Relaxed surfaces of CaAg (Cmcm)

Miller indices refer to the conventional cell with roughly a = 4.1 Å, b = 11.5 Å, c = 4.7 Å. A slab's termination, or an adsorbate's site, needn't be the most stable one. Unless it was free, the lattice is the bulk crystal's, which may come from another functional.

A (010) slab with CO added as an adsorbate (Ag8CCa8O), relaxed in RPBE with the first 8 atoms held:
18
Lattice="4.1599 4.7642 0 -4.1599 4.7642 0 0 0 24.1098" pbc="T T F"
Ca 0 1.191 6.369
Ca 0 5.955 6.369
Ag -2.08 3.573 7.021
Ag 2.08 3.573 7.021
Ag -2.08 5.955 8.775
Ag 2.08 5.955 8.775
Ca 0 3.573 9.549
Ca 0 8.337 9.549
Ca 2.08 5.953 12.047
Ca -2.08 5.975 12.081
Ag -0.014 3.576 12.838
Ag 0.015 8.34 12.838
Ag -0.015 1.195 14.542
Ag 0.014 5.96 14.542
Ca -2.08 3.563 15.339
Ca 2.08 3.655 15.3
C 2.087 5.782 16.585
O 2.087 6.789 17.253

A (010) slab with CO added as an adsorbate (Ag8CCa8O), relaxed in RPBE with the first 8 atoms held:
18
Lattice="4.1599 4.7642 0 -4.1599 4.7642 0 0 0 24.1098" pbc="T T F"
Ca 0 1.191 6.369
Ca 0 5.955 6.369
Ag -2.08 3.573 7.021
Ag 2.08 3.573 7.021
Ag -2.08 5.955 8.775
Ag 2.08 5.955 8.775
Ca 0 3.573 9.549
Ca 0 8.337 9.549
Ca -2.075 5.965 12.061
Ca 2.067 5.956 12.052
Ag -0.033 3.585 12.815
Ag 0.003 8.332 12.847
Ag 0.002 1.208 14.516
Ag 0.007 5.955 14.577
Ca -2.102 3.564 15.334
Ca 2.059 3.637 15.279
C 0.158 4.324 16.715
O -0.863 4.312 17.354

A (010) slab with CO added as an adsorbate (Ag8CCa8O), relaxed in RPBE with the first 8 atoms held:
18
Lattice="4.1599 4.7642 0 -4.1599 4.7642 0 0 0 24.1098" pbc="T T F"
Ca 0 1.191 6.369
Ca 0 5.955 6.369
Ag -2.08 3.573 7.021
Ag 2.08 3.573 7.021
Ag -2.08 5.955 8.775
Ag 2.08 5.955 8.775
Ca 0 3.573 9.549
Ca 0 8.337 9.549
Ca -2.08 5.961 12.064
Ca 2.08 5.957 12.06
Ag -0.011 3.577 12.836
Ag 0.011 8.341 12.836
Ag -0.001 1.196 14.562
Ag 0.001 5.96 14.562
Ca -2.08 3.573 15.265
Ca 2.08 3.584 15.276
C 2.08 4.271 17.809
O 2.08 4.611 18.91
